Relaxed surfaces of Zr8TcSn15FO47 (P1)

Miller indices refer to the conventional cell with roughly a = 10.5 Å, b = 10.5 Å, c = 9.2 Å, alpha = 89.8°, beta = 89.8°, gamma = 119.8°. A slab's termination, or an adsorbate's site, needn't be the most stable one. Unless it was free, the lattice is the bulk crystal's, which may come from another functional.

A (101) slab (2 F, 94 O, 30 Sn, 2 Tc and 16 Zr atoms, net moment 4 μB), relaxed in r2SCAN with the first 56 atoms held:
144
Lattice="10.5248 0 0 5.255 12.9125 0 0 0 27.4095" pbc="T T F"
Sn 5.221 3.807 11.586
Sn 10.48 3.781 11.574
Sn 7.847 10.26 11.576
Sn 13.112 10.26 11.579
O 4.348 1.942 11.868
O 9.591 1.931 11.886
O 6.975 8.41 11.864
O 12.213 8.419 11.856
Zr 5.286 0.057 11.954
Zr 10.478 0.027 12.118
Zr 7.872 6.48 12.096
Zr 13.071 6.478 12.088
O 3.46 4.553 12.363
O 8.724 4.563 12.375
O 6.097 11.025 12.359
O 11.352 11.047 12.35
Sn 5.217 9.177 12.646
Sn 2.588 2.698 12.651
Sn 7.845 2.719 12.662
Sn 10.471 9.192 12.652
O 6.963 0.859 12.942
O 4.338 7.325 12.913
O 1.741 0.84 12.994
O 9.615 7.334 12.953
O 6.097 3.509 13.426
O 11.364 3.476 13.435
O 8.736 10.004 13.43
O 13.987 9.966 13.423
O 6.96 6.236 14.021
O 12.214 6.242 14.032
F 9.563 12.701 13.974
O 14.821 12.696 14.039
O 3.455 2.377 14.505
O 8.687 2.412 14.519
O 6.074 8.872 14.499
O 11.329 8.89 14.505
Sn 5.194 7.017 14.748
Sn 7.791 0.554 14.817
Sn 10.481 7.041 14.812
Sn 2.52 0.616 14.891
O 4.327 5.182 15.095
O 9.598 5.188 15.085
O 12.182 11.616 15.125
O 6.951 11.663 15.105
Zr 10.449 3.27 15.346
Zr 5.235 3.223 15.362
Zr 7.858 9.737 15.368
Zr 13.083 9.727 15.356
O 0.779 1.348 15.636
O 6.056 1.356 15.56
O 3.467 7.79 15.585
O 8.723 7.797 15.591
Sn 2.58 5.947 15.876
Sn 7.855 5.945 15.852
Sn 5.165 12.398 15.887
Tc 10.474 12.381 15.933
O 4.214 5.957 7.591
F 9.497 5.97 7.576
O 6.819 12.444 7.603
O 12.088 12.455 7.56
O 6.311 2.361 8.035
O 8.925 8.693 7.996
O 3.679 8.806 8.028
O 1.009 2.356 8.058
Sn 5.376 0.62 8.317
Sn 10.658 0.605 8.424
Sn 13.275 7.056 8.355
O 7.096 5.176 8.486
O 12.26 5.168 8.51
Sn 7.997 7.056 8.504
O 9.679 11.54 8.521
O 14.929 11.589 8.521
O 3.558 1.269 8.817
O 11.424 7.7 8.808
O 8.813 1.272 8.858
O 6.16 7.731 8.901
Zr 7.786 3.193 8.998
Zr 2.451 3.279 8.963
Zr 10.395 9.606 8.97
Zr 5.125 9.663 8.97
Sn 13.156 12.265 9.229
Sn 5.253 5.82 9.27
Sn 7.915 12.28 9.255
Tc 10.575 5.846 9.373
O 4.413 3.972 9.711
O 9.635 4.024 9.719
O 7.061 10.434 9.699
O 12.276 10.436 9.7
O 6.191 0.257 10.179
O 3.527 6.68 10.227
O 0.937 0.23 10.264
O 8.822 6.63 10.266
O 1.711 2.96 10.81
O 6.974 2.951 10.814
O 4.338 9.437 10.801
O 9.597 9.405 10.796
O 6.135 5.611 11.155
O 11.378 5.613 11.2
O 8.776 12.077 11.173
O 13.997 12.086 11.16
O 6.953 4.117 16.244
O 12.195 4.114 16.246
O 4.305 10.57 16.256
O 9.561 10.558 16.302
O 3.476 0.307 16.638
O 8.687 0.311 16.642
O 6.089 6.772 16.602
O 11.346 6.769 16.642
O 4.238 3.037 17.19
O 9.51 3.043 17.191
O 6.886 9.503 17.199
O 12.16 9.472 17.197
O 3.387 5.748 17.737
O 8.66 5.752 17.718
O 6.02 12.209 17.73
O 11.281 12.171 17.739
Sn 2.537 3.902 18.173
Sn 7.806 3.911 18.167
Sn 10.429 10.342 18.19
Sn 5.173 10.363 18.178
Zr 5.315 6.529 18.441
Zr 2.701 0.049 18.487
Zr 7.913 0.054 18.486
Zr 10.57 6.517 18.493
O 1.63 1.996 18.593
O 6.885 2.007 18.582
O 9.512 8.439 18.636
O 4.264 8.459 18.585
O 6.031 4.609 18.884
O 11.293 4.599 18.903
O 8.654 11.056 18.94
O 13.926 11.061 18.9
Sn 5.057 2.677 19.036
Sn 10.318 2.659 19.039
Sn 12.958 9.12 19.046
Sn 7.681 9.124 19.058
O 4.168 0.928 19.39
O 9.397 0.929 19.382
O 6.776 7.382 19.383
O 12.049 7.378 19.391
O 3.616 3.744 19.838
O 8.882 3.75 19.832
O 6.236 10.197 19.849
O 11.524 10.193 19.853

A (011) slab (2 F, 94 O, 30 Sn, 2 Tc and 16 Zr atoms, net moment 6 μB), relaxed in r2SCAN with the first 56 atoms held:
144
Lattice="10.5512 0 0 5.2474 12.9216 0 0 0 27.3248" pbc="T T F"
Sn 7.939 2.622 11.532
Sn 2.644 2.664 11.513
Sn 5.318 9.085 11.505
Sn 10.581 9.114 11.527
O 7.051 4.465 11.811
O 12.314 4.49 11.818
O 14.944 10.925 11.83
O 9.682 10.954 11.83
Zr 5.168 0 11.997
Zr 7.948 6.389 12.024
Zr 2.667 6.386 12.055
Zr 5.277 12.86 12.102
O 6.18 1.841 12.311
O 0.918 1.868 12.313
O 3.592 8.28 12.315
O 8.835 8.326 12.31
Sn 5.306 3.7 12.615
Sn 10.572 3.705 12.618
Sn 13.262 10.08 12.642
Sn 7.932 10.156 12.62
F 12.309 12.022 12.845
O 4.433 5.548 12.906
O 9.714 5.558 12.897
O 7.076 12.02 12.906
O 3.547 2.911 13.363
O 8.831 2.911 13.371
O 6.173 9.378 13.367
O 11.481 9.424 13.367
O 4.446 0.176 13.967
O 9.749 0.181 13.999
O 7.04 6.643 13.954
O 12.336 6.647 13.989
O 6.179 3.996 14.459
O 11.461 4.007 14.464
O 8.805 10.457 14.462
O 14.067 10.484 14.461
Sn 5.306 5.855 14.756
Sn 10.58 5.865 14.751
Sn 7.944 12.309 14.763
Tc 13.25 12.331 14.791
O 7.119 1.229 15.041
O 9.693 7.702 15.045
O 1.827 1.24 15.055
O 4.414 7.701 15.056
Zr 7.963 3.142 15.294
Zr 2.689 3.154 15.296
Zr 5.286 9.641 15.297
Zr 10.599 9.663 15.312
O 3.561 5.076 15.543
O 8.832 5.095 15.538
O 6.202 11.532 15.549
O 11.45 11.517 15.497
Sn 5.368 0.444 15.803
Sn 10.612 0.471 15.829
Sn 7.926 6.94 15.777
Sn 13.222 6.915 15.838
O 1.572 0.44 7.544
O 6.901 0.416 7.588
O 4.217 6.923 7.597
O 9.552 6.904 7.571
O 9.009 4.169 8.028
O 3.674 4.091 8.053
Tc 8.021 5.88 8.091
O 6.334 10.555 8.062
O 11.617 10.553 8.085
Sn 2.78 5.846 8.398
Sn 5.41 12.287 8.401
Sn 10.685 12.3 8.38
O 4.47 1.303 8.512
O 9.727 1.298 8.535
O 7.112 7.777 8.471
O 12.336 7.755 8.571
O 8.851 11.635 8.811
Zr 5.209 3.303 8.928
Zr 10.419 3.256 8.911
O 6.2 5.124 8.865
O 11.514 5.155 8.859
Zr 13.089 9.649 8.946
Zr 7.822 9.66 8.917
O 14.137 11.607 8.853
Sn 2.679 0.629 9.176
Sn 5.364 7.015 9.227
Sn 7.969 0.579 9.256
Sn 10.532 7.013 9.284
O 1.839 2.448 9.671
O 7.122 2.414 9.687
O 4.472 8.881 9.677
O 9.753 8.926 9.686
O 3.612 6.182 10.242
O 6.24 12.673 10.235
O 8.919 6.245 10.303
O 11.484 12.654 10.253
O 9.688 3.449 10.796
O 4.414 3.455 10.797
O 7.061 9.932 10.784
O 12.354 9.955 10.827
O 3.535 0.813 11.155
O 8.828 0.77 11.206
O 6.199 7.267 11.15
O 11.505 7.294 11.201
O 4.429 2.273 16.238
O 9.709 2.319 16.247
O 12.31 8.727 16.249
O 7.039 8.751 16.233
O 6.192 6.108 16.609
O 11.435 6.093 16.64
O 8.841 12.545 16.599
O 14.126 12.572 16.596
O 1.723 3.403 17.189
O 7.004 3.369 17.18
O 4.331 9.813 17.173
O 9.611 9.821 17.182
O 6.161 0.622 17.689
O 0.9 0.684 17.721
O 3.473 7.07 17.72
O 8.771 7.113 17.678
Sn 5.326 2.464 18.116
Sn 10.564 2.516 18.134
Sn 13.179 8.932 18.137
Sn 7.89 8.995 18.114
Zr 5.426 6.35 18.438
Zr 10.532 6.401 18.353
Zr 8.046 12.757 18.412
Zr 13.327 12.789 18.4
O 4.363 4.394 18.607
O 9.655 4.439 18.619
O 12.258 10.82 18.568
O 6.969 10.86 18.566
O 3.545 1.754 18.879
O 8.807 1.808 18.882
O 11.406 8.182 18.881
O 6.144 8.256 18.873
Sn 2.602 3.616 18.984
Sn 7.808 3.725 19.018
Sn 5.13 10.182 19.011
Sn 10.424 10.179 19.017
O 6.898 5.47 19.35
F 12.197 5.466 19.37
O 9.502 11.904 19.375
O 14.78 11.919 19.357
O 6.362 2.644 19.806
O 11.631 2.764 19.83
O 3.706 9.077 19.807
O 8.987 9.066 19.781

A (1-11) slab (2 F, 94 O, 30 Sn, 2 Tc and 16 Zr atoms, net moment 4 μB), relaxed in r2SCAN with the first 57 atoms held:
144
Lattice="10.532 0 0 -5.2835 12.9008 0 0 0 27.3811" pbc="T T F"
O 4.388 5.6 11.304
Sn -2.659 10.225 11.55
Sn 2.619 10.213 11.527
Sn 5.25 3.735 11.56
Sn 0 3.766 11.552
O 0.871 1.901 11.839
O 6.16 1.918 11.839
O -1.763 8.384 11.837
O 3.51 8.372 11.831
Zr 10.451 0.027 11.931
Zr 5.26 0.004 12.098
Zr 2.609 6.447 12.094
Zr -2.635 6.462 12.055
O 1.748 4.518 12.346
O 6.999 4.538 12.322
O -0.908 10.99 12.332
O 4.37 11.004 12.32
Sn 7.898 2.708 12.635
Sn -0.011 9.162 12.62
Sn 5.252 9.153 12.628
Sn 2.622 2.651 12.654
O 8.779 0.846 12.916
O 0.851 7.3 12.903
O 6.127 7.304 12.916
O 3.514 0.812 12.953
O -0.884 3.483 13.397
O 4.372 3.454 13.405
O 1.751 9.929 13.392
O -3.541 9.97 13.403
O -1.757 6.206 13.993
O 3.504 6.222 14.015
F -4.445 12.637 13.976
O 0.9 12.647 14
O 1.725 2.38 14.478
O 7.043 2.387 14.486
O -0.87 8.85 14.473
O 4.395 8.854 14.481
Sn -0.008 6.996 14.739
Tc 2.692 0.546 14.799
Sn 7.921 0.535 14.774
Sn 5.263 7.001 14.775
O 6.122 5.142 15.051
O 0.884 5.173 15.075
O -1.729 11.592 15.098
O 3.563 11.609 15.086
Zr 0.052 3.229 15.303
Zr 5.241 3.203 15.325
Zr -2.623 9.721 15.325
Zr 2.632 9.686 15.328
O 9.689 1.29 15.545
O 4.405 1.294 15.566
O 1.729 7.773 15.563
O 7.015 7.763 15.556
Sn 7.865 5.896 15.819
Sn 2.635 5.939 15.866
Sn 0.002 12.368 15.859
Sn 5.255 12.395 15.969
O 3.641 12.394 7.536
O 1.031 5.931 7.595
F 6.159 5.963 7.618
O -1.644 12.433 7.57
O 4.184 2.324 8.038
O 9.454 2.319 8.007
O 1.592 8.778 8.033
O 6.842 8.67 8.092
Sn -0.161 0.574 8.302
Sn 5.099 0.577 8.376
Tc -2.72 7.027 8.355
Sn 2.46 7.029 8.391
O -1.87 5.102 8.519
O -4.458 11.542 8.489
O 0.779 11.549 8.473
O 3.473 5.113 8.572
O 6.939 1.247 8.806
O 1.648 1.253 8.817
O 4.312 7.685 8.825
O -0.904 7.732 8.902
Zr 0.066 9.582 8.945
Zr 5.378 9.62 8.936
Zr 2.719 3.189 8.954
Zr 7.996 3.173 8.959
Sn 2.545 12.217 9.193
Sn -2.694 12.261 9.249
Sn -0.072 5.812 9.255
Sn 5.184 5.848 9.397
O 0.789 3.958 9.687
O 6.055 3.981 9.681
O -1.848 10.421 9.688
O 3.454 10.407 9.67
O 6.922 6.649 10.126
O 4.296 0.225 10.227
O 9.55 0.226 10.158
O 1.677 6.648 10.236
O 3.485 2.94 10.796
O 8.779 2.924 10.791
O 0.868 9.388 10.786
O 6.127 9.385 10.787
O 1.723 12.04 11.129
O -0.922 5.585 11.165
O -3.585 12.051 11.156
O 3.526 4.096 16.235
O 8.79 4.083 16.216
O 0.922 10.542 16.249
O 6.153 10.572 16.245
O 1.774 0.302 16.594
O 7.058 0.291 16.621
O -0.897 6.74 16.582
O 4.392 6.754 16.619
O 0.956 3.016 17.177
O 6.216 3.007 17.168
O -1.678 9.475 17.175
O 3.59 9.474 17.182
O 1.812 5.733 17.716
O 7.068 5.723 17.691
O -0.806 12.181 17.736
O 4.43 12.175 17.793
Sn 7.937 3.88 18.123
Sn 2.66 3.884 18.151
Sn 0.032 10.332 18.159
Sn 5.294 10.317 18.189
Zr 2.555 0.059 18.438
Zr -0.125 6.499 18.421
Zr 7.78 0.054 18.485
Zr 5.171 6.492 18.461
O 3.59 1.991 18.564
O 8.85 1.979 18.573
O 0.941 8.431 18.566
O 6.216 8.432 18.583
O -0.828 4.583 18.866
O 4.431 4.585 18.886
O -3.464 11.035 18.883
O 1.798 11.031 18.903
Sn 0.148 2.652 19.023
Sn 5.417 2.668 19.022
Sn -2.482 9.104 19.023
Sn 2.77 9.091 19.026
O 1.074 0.915 19.348
O 6.316 0.929 19.394
O -1.587 7.358 19.357
O 3.689 7.356 19.36
O 1.59 3.725 19.822
O 6.865 3.749 19.798
O 4.211 10.148 19.847
O -1.041 10.169 19.827

A (01-1) slab (2 F, 94 O, 30 Sn, 2 Tc and 16 Zr atoms, net moment 4 μB), relaxed in r2SCAN with the first 57 atoms held:
144
Lattice="10.5512 0 0 -5.233 12.9072 0 0 0 27.3564" pbc="T T F"
Sn 7.918 0.568 11.518
Sn 0.023 7.017 11.513
Sn 5.29 7.019 11.509
Sn 2.696 0.59 11.594
O -0.874 5.176 11.803
O 4.404 5.17 11.802
O 1.807 11.622 11.79
O -3.448 11.655 11.775
Zr 5.272 3.247 12.021
Zr 0.034 3.262 11.999
Zr -2.594 9.7 12.047
Zr 2.68 9.698 12.06
O 0.915 1.318 12.246
O 6.159 1.319 12.292
O -1.736 7.768 12.299
O 3.548 7.776 12.299
Sn 2.656 5.938 12.597
Sn 7.912 5.919 12.554
Sn 0.071 12.365 12.594
Sn 5.334 12.386 12.564
O 1.794 4.087 12.891
O 7.059 4.073 12.871
O -0.81 10.524 12.896
O 4.468 10.54 12.854
O 8.821 0.266 13.35
O 6.186 6.723 13.346
O 3.577 0.271 13.396
O 0.897 6.72 13.374
O -0.872 3.004 13.961
O 4.4 3.015 13.962
O -3.456 9.467 13.963
O 1.836 9.454 13.973
O -1.789 5.626 14.426
O -4.336 12.104 14.414
O 0.934 12.077 14.445
O 3.506 5.669 14.462
Sn 7.912 3.739 14.72
Sn 2.657 3.8 14.744
Sn 5.329 10.245 14.728
Sn 0.085 10.219 14.755
O 7.026 1.917 15.025
O 1.77 1.952 15.021
O -0.837 8.384 15.031
O 4.466 8.416 15.026
Zr -0.115 6.415 15.216
Zr 2.653 0.02 15.291
Zr 5.298 6.52 15.277
Zr 2.701 12.896 15.287
O 0.897 4.579 15.517
O 6.185 4.56 15.51
O -1.681 11.013 15.526
O 3.594 11.01 15.504
Sn 0.014 2.718 15.799
Sn 5.292 2.723 15.81
Sn -2.586 9.184 15.816
Tc 2.72 9.211 15.794
F 1.779 7.267 16.111
O 6.945 2.713 7.53
O -1.033 9.212 7.549
O 4.252 9.204 7.535
O 1.688 2.664 7.63
O 3.629 11.98 7.947
O 1.08 5.516 7.974
O 6.407 5.567 7.958
O -1.589 12.054 8.054
Sn 0.197 3.769 8.347
Sn 5.464 3.812 8.256
Sn 2.765 10.205 8.342
Sn -2.467 10.286 8.357
O 9.737 1.85 8.463
O 4.441 1.948 8.453
O 1.814 8.297 8.482
O 7.105 8.359 8.487
O -1.635 4.477 8.811
O 3.604 4.458 8.778
O 0.958 10.936 8.785
O -4.313 10.974 8.762
Zr 5.074 12.805 8.836
Zr 5.136 0.053 8.903
Zr 2.551 6.35 8.918
Zr 7.849 6.422 8.892
Sn 7.961 2.605 9.223
Tc 2.728 2.678 9.238
Sn 0.053 9.046 9.216
Sn 5.324 9.035 9.204
O 4.469 7.189 9.645
F 1.771 0.727 9.67
O 7.095 0.748 9.659
O -0.789 7.201 9.653
O 0.945 3.397 10.204
O 6.237 3.465 10.162
O -1.653 9.911 10.197
O 3.628 9.909 10.172
O 7.044 6.189 10.728
O 4.434 12.634 10.727
O 1.765 6.154 10.762
O -0.855 12.647 10.761
O 8.831 2.382 11.127
O 0.937 8.833 11.13
O 6.208 8.845 11.125
O 3.575 2.359 11.164
O 4.385 0.9 16.206
O 9.666 0.891 16.197
O 7.056 7.348 16.197
O 8.806 3.545 16.56
O 3.537 3.551 16.581
O 0.918 9.948 16.594
O 6.219 10.013 16.579
O -0.928 6.268 17.115
O -3.538 12.726 17.137
O 1.734 12.709 17.135
O 4.331 6.283 17.165
O 3.505 8.962 17.64
O 0.848 2.539 17.659
O 6.125 2.534 17.668
O -1.774 8.985 17.674
Sn -0.015 0.689 18.105
Sn 5.265 0.687 18.109
Sn -2.627 7.15 18.117
Sn 2.714 7.169 18.209
Zr 2.773 3.296 18.42
Zr 8.05 3.29 18.409
Zr 0.156 9.772 18.391
Zr 5.433 9.766 18.403
O 7.019 5.24 18.547
O 1.759 5.266 18.527
O -0.896 11.702 18.531
O 4.383 11.691 18.526
O 3.493 1.39 18.85
O 8.764 1.383 18.841
O 0.902 7.819 18.757
O 6.152 7.839 18.841
Sn -0.093 5.896 18.941
Sn 5.191 5.89 18.995
Sn 2.545 12.342 18.977
Sn -2.729 12.363 18.982
O -1.009 4.164 19.292
O 4.254 4.164 19.324
O -3.649 10.626 19.326
O 1.642 10.605 19.338
O 1.065 0.541 19.771
O 6.347 0.528 19.772
O -1.508 6.991 19.757
O 3.787 6.975 19.86

A (-111) slab (2 F, 94 O, 30 Sn, 2 Tc and 16 Zr atoms, net moment 4 μB), relaxed in r2SCAN with the first 57 atoms held:
144
Lattice="10.532 0 0 5.2307 12.9513 0 0 0 27.3202" pbc="T T F"
Sn 2.605 5.899 11.523
Sn 7.862 5.88 11.466
Sn 5.22 12.39 11.527
Sn 10.482 12.382 11.518
O 0.862 1.287 11.795
O 6.13 1.277 11.802
O 8.739 7.745 11.783
O 3.49 7.753 11.794
Zr 5.292 3.23 12.037
Zr 10.481 3.208 12.012
Zr 7.863 9.681 12.044
Zr 13.139 9.684 12.079
O 4.356 5.135 12.296
O 9.611 5.127 12.267
O 6.981 11.616 12.292
O 12.222 11.605 12.333
Sn 2.619 0.529 12.58
Sn 7.873 0.506 12.593
Sn 5.24 6.979 12.584
Sn 10.49 6.971 12.554
O 3.477 2.378 12.882
O 8.724 2.365 12.883
O 6.113 8.83 12.87
O 11.348 8.838 12.901
O 6.988 6.183 13.334
O 12.239 6.207 13.354
O 9.601 12.685 13.37
O 14.855 12.673 13.356
O 6.124 3.453 13.982
O 11.362 3.477 13.951
O 8.794 9.917 13.968
O 14.034 9.905 13.95
O 1.755 0.825 14.433
O 6.991 0.803 14.449
O 9.628 7.222 14.419
O 4.373 7.267 14.434
Sn 2.573 2.706 14.703
Sn 7.875 2.659 14.745
Sn 5.233 9.142 14.724
Sn 10.485 9.032 14.751
O 3.483 4.531 15.018
O 8.744 4.509 15.033
O 6.13 11 15.008
F 11.318 11.025 14.998
Zr 5.167 0.117 15.294
Zr 7.848 6.43 15.264
Zr 13.136 6.469 15.279
Zr 15.739 12.902 15.271
O 4.331 1.933 15.529
O 9.624 1.891 15.521
O 7.004 8.369 15.502
O 12.251 8.393 15.523
Sn 10.502 3.747 15.811
Sn 5.232 3.783 15.806
Sn 7.868 10.224 15.795
Tc 13.171 10.199 15.806
O 13.993 12.044 16.077
O 3.823 3.718 7.62
O 8.757 3.793 7.595
O 6.241 10.165 7.552
O 11.518 10.241 7.557
O 4.2 0.766 7.942
O 9.369 0.84 7.935
Sn 10.431 2.592 7.957
O 6.772 7.369 7.997
O 12.114 7.417 7.984
Sn 7.707 9.112 8.338
Sn 5.084 2.446 8.403
Sn 12.957 9.168 8.366
O 11.415 4.674 8.462
O 8.651 11.034 8.498
O 13.958 11.035 8.496
F 6.177 4.677 8.553
O 6.958 1.997 8.793
O 9.535 8.436 8.775
O 4.262 8.454 8.839
Zr 2.681 0.024 8.934
Zr 7.981 0.013 8.92
O 1.75 1.945 8.877
Zr 10.655 6.497 8.881
Zr 5.265 6.62 8.94
Sn 2.58 3.839 9.219
Sn 5.198 10.354 9.233
Sn 10.429 10.353 9.217
Tc 8.006 3.798 9.271
O 8.729 5.638 9.633
O 3.447 5.69 9.663
O 6.023 12.2 9.654
O 11.277 12.209 9.659
O 9.613 3.002 10.032
O 4.32 2.979 10.203
O 6.898 9.468 10.192
O 12.146 9.499 10.206
O 11.4 6.746 10.741
O 6.108 6.75 10.735
O 3.503 0.265 10.752
O 8.766 0.271 10.762
O 1.7 4.077 11.138
O 6.958 4.079 11.134
O 4.324 10.56 11.137
O 9.578 10.556 11.137
O 6.129 5.594 16.19
O 11.402 5.58 16.185
O 8.762 12.064 16.185
O 4.353 9.409 16.544
O 9.649 9.432 16.548
O 1.73 2.926 16.558
O 6.974 2.922 16.572
O 0.946 0.184 17.114
O 6.178 0.197 17.096
O 3.559 6.663 17.125
O 8.824 6.664 17.105
O 7.04 10.415 17.649
O 12.227 10.431 17.608
O 4.414 3.949 17.663
O 9.677 3.941 17.666
Sn 13.131 12.251 18.009
Sn 5.262 5.8 18.117
Sn 10.527 5.794 18.098
Sn 7.868 12.266 18.109
Zr 2.495 3.165 18.41
Zr 7.76 3.168 18.412
Zr 5.1 9.652 18.38
Zr 10.424 9.673 18.417
O 3.563 1.218 18.521
O 8.809 1.217 18.475
O 6.17 7.695 18.512
O 11.44 7.692 18.52
O 7.033 5.085 18.822
O 12.298 5.079 18.825
O 9.636 11.573 18.845
O 14.898 11.566 18.762
Sn 10.634 0.547 18.943
Sn 8.013 7.046 18.95
Sn 5.398 0.538 18.972
Sn 13.27 7.031 18.966
O 1.023 2.284 19.298
O 6.299 2.281 19.326
O 3.633 8.779 19.298
O 8.923 8.778 19.286
O 12.084 12.396 19.708
O 4.173 5.955 19.775
O 9.44 5.954 19.756
O 6.763 12.418 19.758

A (10-1) slab (2 F, 94 O, 30 Sn, 2 Tc and 16 Zr atoms, net moment 2 μB), relaxed in r2SCAN with the first 63 atoms held:
144
Lattice="10.5248 0 0 -5.2167 12.9485 0 0 0 27.3488" pbc="T T F"
O 0.884 4.081 11.214
O 6.139 4.075 11.231
O -1.747 10.535 11.21
Sn 0.026 5.933 11.522
Sn 5.281 5.928 11.536
Sn -2.588 12.392 11.52
Sn 2.68 12.402 11.5
O 1.748 1.295 11.806
O 7.025 1.299 11.781
O -0.858 7.778 11.826
O 4.401 7.773 11.818
Zr 5.326 9.691 12.019
Zr 2.668 3.21 12.076
Zr 7.893 3.222 12.067
Zr 0.016 9.707 12.066
O 3.546 5.148 12.347
O -1.728 5.155 12.309
O -4.336 11.626 12.308
O 0.931 11.617 12.275
Sn 0.004 0.517 12.611
Sn 5.263 0.529 12.584
Sn -2.603 6.998 12.607
Sn 2.657 7.001 12.607
O -0.854 2.379 12.885
O 4.396 2.357 12.874
O -3.455 8.858 12.909
O 1.803 8.863 12.891
O 0.907 6.216 13.37
O 6.162 6.225 13.393
O -1.709 12.674 13.365
O 3.552 12.687 13.355
O 6.992 3.449 13.956
O 1.761 3.47 14.003
O -0.836 9.964 13.984
O 4.418 9.954 13.978
O 6.122 0.826 14.421
O 0.868 0.839 14.456
O -1.746 7.316 14.463
O 3.539 7.303 14.459
Tc 5.284 2.64 14.719
Sn -0.025 2.686 14.737
Sn -2.579 9.195 14.74
Sn 2.672 9.171 14.742
O -0.894 4.533 15.038
F 4.373 4.598 15.043
O -3.473 11.026 15.034
O 1.78 11.014 15.041
Zr 2.655 0.001 15.282
Zr 7.854 0.01 15.28
Zr 0.018 6.453 15.285
Zr 5.351 6.618 15.316
O 3.544 1.924 15.525
O 8.755 1.916 15.524
O 0.919 8.381 15.526
O 6.192 8.432 15.549
Sn 7.856 3.754 15.807
Sn 0.047 10.233 15.838
Sn 5.286 10.297 15.814
Sn 2.585 3.679 15.868
O 1.806 5.576 16.096
O 7.027 5.628 16.116
O -0.819 12.091 16.134
O 4.43 12.132 16.126
O 6.455 7.032 7.494
O -0.998 3.743 7.575
O 4.282 3.754 7.58
O 1.678 10.211 7.612
O -3.858 9.863 7.684
O 3.7 0.927 8.028
O 8.991 0.958 7.992
O 1.121 7.437 8.027
Tc 5.695 8.437 8.331
Sn 2.828 2.7 8.359
Sn 8.061 2.688 8.368
Sn 0.181 9.167 8.383
O 1.838 4.611 8.528
O -0.86 11.036 8.51
F 4.441 11.282 8.512
O 7.105 4.571 8.58
O 0.997 2.03 8.836
O 6.238 1.961 8.819
O -1.641 8.439 8.791
Zr 5.17 0.005 8.906
Zr 2.581 6.56 8.93
Zr 7.807 6.564 8.933
O 3.716 8.425 8.923
Zr -0.05 0.232 8.977
Sn 0.051 3.934 9.253
Sn 5.341 3.869 9.271
Sn -2.666 10.278 9.274
Sn 2.767 10.255 9.27
O 4.53 5.767 9.643
O -3.449 12.175 9.649
O 1.887 12.155 9.64
O -0.806 5.769 9.666
O 3.611 3.034 10.215
O 8.891 3.015 10.209
O 6.161 9.383 10.167
O 0.998 9.476 10.227
O 4.381 0.24 10.734
O 9.652 0.318 10.774
O 1.79 6.739 10.769
O 7.035 6.736 10.801
O 3.616 10.596 11.11
O 0.825 2.926 16.605
O 6.115 2.986 16.603
O -1.725 9.434 16.592
O 3.549 9.437 16.588
O 1.681 0.231 17.132
O 6.925 0.227 17.142
O -0.937 6.696 17.128
O 4.339 6.701 17.129
O 3.474 3.984 17.638
O 8.697 3.973 17.662
O 0.855 10.444 17.691
O 6.104 10.464 17.67
Sn 2.617 5.839 18.054
Sn 7.879 5.832 18.079
Sn 0.005 12.308 18.09
Sn 5.27 12.332 18.079
Zr 0.069 3.213 18.449
Zr 5.392 3.194 18.413
Zr -2.508 9.683 18.427
Zr 2.776 9.684 18.427
O 4.309 1.253 18.528
O 9.563 1.26 18.54
O 1.704 7.728 18.502
O 6.959 7.729 18.515
O 0.852 5.125 18.784
O 6.119 5.133 18.825
O -1.764 11.595 18.814
O 3.509 11.599 18.81
Sn 2.478 0.594 18.98
Sn 7.733 0.583 18.99
Sn 5.135 7.042 18.994
Sn -0.126 7.062 18.971
O 1.563 2.337 19.321
O -1.044 8.794 19.333
O 4.227 8.784 19.346
O 6.846 2.321 19.367
O 3.676 5.956 19.74
O -1.557 5.96 19.75
O 1.081 12.435 19.767
O -4.182 12.461 19.76
